Relaxed structures from a DFT study of Pd on Al's site paired with one Al vacancy in Pd2Al3 (P-3m1)

They can include metastable forms and reference structures, such as a clean host or a free molecule. Learned potentials proposed many of the starting structures, and made any amorphous part.

A periodic cell (Al79Pd55), relaxed in r2SCAN:
134
Lattice="12.6537 0 0 -6.3269 10.9584 0 0 0 15.4867" pbc="T T T"
Al 8.434 0.001 0.026
Al 10.543 3.646 0.007
Al 0.005 7.311 0.007
Al 4.218 7.308 0.021
Al 6.325 10.957 0.021
Pd 0.021 2.446 0.819
Pd 4.204 2.443 0.817
Pd 8.431 2.431 0.815
Pd -2.114 6.091 0.811
Pd 2.111 6.064 0.819
Pd 6.338 6.086 0.804
Pd -4.211 9.732 0.804
Pd 0.002 9.747 0.815
Pd 4.212 9.744 0.799
Al 2.129 1.127 1.808
Al 6.316 1.224 1.838
Al 10.531 1.229 1.828
Al -0.078 4.915 1.817
Al 4.306 4.899 1.808
Al 8.436 4.861 1.839
Al -2.101 8.528 1.839
Al 2.092 8.53 1.828
Al 6.34 8.516 1.828
Pd 2.113 3.651 2.584
Al 4.222 9.739 3.32
Al -0.054 2.371 3.364
Al 4.315 2.379 3.397
Al 8.368 2.447 3.365
Al 6.33 6.049 3.354
Al -2.129 6.1 3.353
Al 2.138 6.167 3.364
Al -4.183 9.758 3.354
Al -0.044 9.794 3.365
Pd 2.101 1.234 4.331
Pd 10.546 1.203 4.348
Pd 0.014 4.863 4.348
Pd 4.2 4.869 4.331
Pd 8.444 4.88 4.347
Pd -2.112 8.512 4.347
Pd 2.123 8.53 4.348
Pd 6.319 8.529 4.335
Pd 6.319 1.223 4.356
Al -4.219 7.307 5.146
Al 8.41 0.015 5.168
Al 10.527 3.652 5.15
Al -0.008 7.322 5.15
Al 4.23 7.291 5.18
Al -6.308 10.955 5.181
Al 2.137 3.637 5.295
Pd -0.016 2.438 5.995
Pd 4.258 2.413 5.99
Pd 8.433 2.443 5.984
Pd -2.098 6.082 5.993
Pd 2.099 6.101 5.995
Pd 6.328 6.083 5.97
Pd -4.212 9.743 5.97
Pd -0.008 9.74 5.984
Pd 4.212 9.745 5.972
Al 2.185 1.203 6.96
Al 6.315 1.225 6.97
Al 10.512 1.232 6.991
Al 4.269 4.812 6.96
Al 8.402 4.843 6.971
Al -0.007 4.875 7.005
Al 2.081 8.545 6.991
Al 6.341 8.515 6.966
Al -2.101 8.566 6.971
Al 0.014 2.421 8.498
Al 4.232 2.427 8.495
Al 8.419 2.434 8.497
Al -2.117 6.093 8.495
Al 2.128 6.083 8.498
Al 6.321 6.08 8.479
Al 4.222 9.739 8.489
Al -4.214 9.75 8.478
Al -0.007 9.756 8.497
Pd 2.117 1.215 9.503
Pd 6.329 1.216 9.519
Pd 10.544 1.215 9.516
Pd 0.004 4.868 9.519
Pd 4.224 4.865 9.503
Pd 8.433 4.87 9.506
Pd -2.11 8.526 9.506
Pd 2.111 8.525 9.516
Pd 6.331 8.521 9.495
Al 4.222 -0.001 10.336
Al 8.435 0 10.309
Al 2.114 3.65 10.314
Al 6.33 3.65 10.336
Al -2.11 3.652 10.304
Al -4.215 7.304 10.316
Al 0 7.307 10.304
Al 4.221 7.304 10.312
Al -6.323 10.956 10.312
Pd 0.003 2.431 11.135
Pd 4.22 2.434 11.131
Pd 8.44 2.433 11.143
Pd -2.108 6.088 11.134
Pd 2.114 6.088 11.135
Pd 6.329 6.09 11.123
Pd -4.218 9.738 11.123
Pd 0.003 9.739 11.143
Pd 4.22 9.739 11.138
Al 2.114 1.216 12.138
Al 10.547 1.22 12.15
Al 0.003 4.869 12.143
Al 4.222 4.867 12.138
Al 8.438 4.869 12.147
Al -2.106 8.522 12.147
Al 2.108 8.521 12.15
Al 6.33 8.521 12.14
Al 6.326 1.218 12.154
Al 6.336 6.091 13.646
Al -4.216 9.732 13.646
Al -0.005 2.427 13.653
Al 4.227 2.43 13.651
Al 8.434 2.442 13.661
Al -2.115 6.092 13.653
Al 2.114 6.096 13.653
Al -0.007 9.738 13.661
Al 4.227 9.736 13.656
Pd 2.109 1.204 14.657
Pd 6.332 1.214 14.676
Pd 10.543 1.216 14.671
Pd -0.008 4.875 14.661
Pd 4.23 4.877 14.657
Pd 8.44 4.872 14.675
Pd -2.109 8.519 14.675
Pd 2.109 8.525 14.671
Pd 6.331 8.521 14.666
Al 2.114 3.65 15.359
Al 4.225 0.002 15.474
Al 6.329 3.646 15.474
Al -4.217 7.305 15.484

A periodic cell (Al79Pd55), relaxed in r2SCAN:
134
Lattice="12.6537 0 0 -6.3269 10.9584 0 0 0 15.4867" pbc="T T T"
Al 4.225 0.017 0.005
Al 8.439 -0.001 0.013
Al 12.652 0 0.022
Al 10.546 3.647 0.022
Al 0.021 7.3 0.005
Al 8.425 7.297 0.03
Al 6.305 3.663 0.053
Al 4.217 7.278 0.053
Pd 4.199 2.424 0.827
Pd 8.44 2.423 0.804
Pd 0.03 2.45 0.82
Pd -2.102 6.095 0.8
Pd 2.091 6.075 0.826
Pd 6.357 6.102 0.751
Pd -4.206 9.739 0.8
Pd 0.004 9.741 0.807
Pd 4.211 9.746 0.804
Al 2.126 1.135 1.81
Al 6.328 1.216 1.826
Al 10.548 1.217 1.825
Al -0.061 4.923 1.809
Al -2.104 8.523 1.83
Al 2.11 8.521 1.826
Al 8.402 4.902 1.851
Al 6.34 8.474 1.852
Pd 2.138 3.668 2.57
Al 4.298 2.425 3.339
Al 8.44 2.449 3.325
Al -2.116 6.076 3.331
Al 2.143 6.158 3.339
Al -4.23 9.737 3.332
Al 0.003 9.74 3.333
Al 4.234 9.734 3.325
Al -0.051 2.403 3.351
Pd 2.109 1.234 4.347
Pd 0.016 4.859 4.347
Pd -2.116 8.517 4.349
Pd 6.338 1.213 4.355
Pd 10.545 1.215 4.354
Pd 4.158 4.833 4.374
Pd 8.469 4.849 4.35
Pd 2.113 8.53 4.355
Pd 6.326 8.559 4.351
Al 6.334 3.687 5.113
Al -0.006 7.307 5.144
Al 4.253 7.291 5.113
Al 8.4 7.283 5.064
Al -2.109 10.949 5.145
Al 10.538 3.661 5.16
Al 6.333 10.944 5.161
Al 2.111 10.957 5.164
Al 2.12 3.656 5.277
Pd -0.007 2.429 5.985
Pd 4.238 2.418 5.981
Pd 8.436 2.423 5.977
Pd -2.113 6.098 5.979
Pd 2.106 6.11 5.981
Pd 6.319 6.08 5.955
Pd -4.208 9.728 5.979
Pd 0.001 9.739 5.98
Pd 4.209 9.743 5.978
Al 2.117 1.209 6.989
Al 6.338 1.216 6.997
Al 10.538 1.211 6.996
Al -0.001 4.878 6.989
Al 4.236 4.878 6.972
Al 8.418 4.871 6.976
Al -2.104 8.524 6.985
Al 2.115 8.529 6.997
Al 6.321 8.504 6.976
Al 0.003 2.434 8.5
Al 4.222 2.443 8.498
Al 8.436 2.441 8.498
Al -2.113 6.083 8.492
Al 2.12 6.084 8.498
Al 6.322 6.082 8.475
Al -4.222 9.736 8.493
Al 0.003 9.74 8.5
Al 4.224 9.734 8.498
Pd 2.111 1.214 9.507
Pd 6.33 1.216 9.519
Pd 10.545 1.215 9.516
Pd 0 4.87 9.506
Pd 4.221 4.87 9.507
Pd 8.436 4.871 9.505
Pd -2.109 8.521 9.509
Pd 2.111 8.523 9.52
Pd 6.329 8.519 9.505
Al 2.114 3.653 10.318
Al 6.327 3.655 10.322
Al 10.543 3.653 10.32
Al 0.002 7.305 10.325
Al 4.222 7.301 10.322
Al 8.432 7.301 10.329
Al -2.106 10.957 10.325
Al 2.111 10.957 10.322
Al 6.328 10.953 10.32
Pd 0.001 2.433 11.131
Pd 4.219 2.435 11.136
Pd 8.438 2.434 11.143
Pd -2.109 6.088 11.133
Pd 2.111 6.086 11.136
Pd 6.326 6.085 11.132
Pd -4.215 9.737 11.133
Pd 0.002 9.74 11.147
Pd 4.221 9.739 11.143
Al 2.115 1.218 12.143
Al 0.005 4.872 12.142
Al 6.322 1.222 12.157
Al 10.549 1.217 12.152
Al 4.22 4.869 12.154
Al 8.428 4.875 12.155
Al -2.109 8.521 12.152
Al 2.112 8.513 12.157
Al 6.329 8.51 12.155
Al 0.002 2.434 13.652
Al 4.226 2.45 13.664
Al 8.434 2.448 13.663
Al -2.121 6.09 13.655
Al 2.128 6.084 13.664
Al 6.324 6.084 13.666
Al -4.22 9.726 13.655
Al -0.005 9.735 13.666
Al 4.231 9.729 13.663
Pd 2.104 1.21 14.654
Pd 6.329 1.224 14.676
Pd 10.555 1.22 14.663
Pd -0.007 4.866 14.653
Pd 4.233 4.877 14.663
Pd 8.445 4.864 14.682
Pd -2.111 8.52 14.676
Pd 2.118 8.519 14.676
Pd 6.328 8.53 14.682
Al 2.135 3.666 15.387
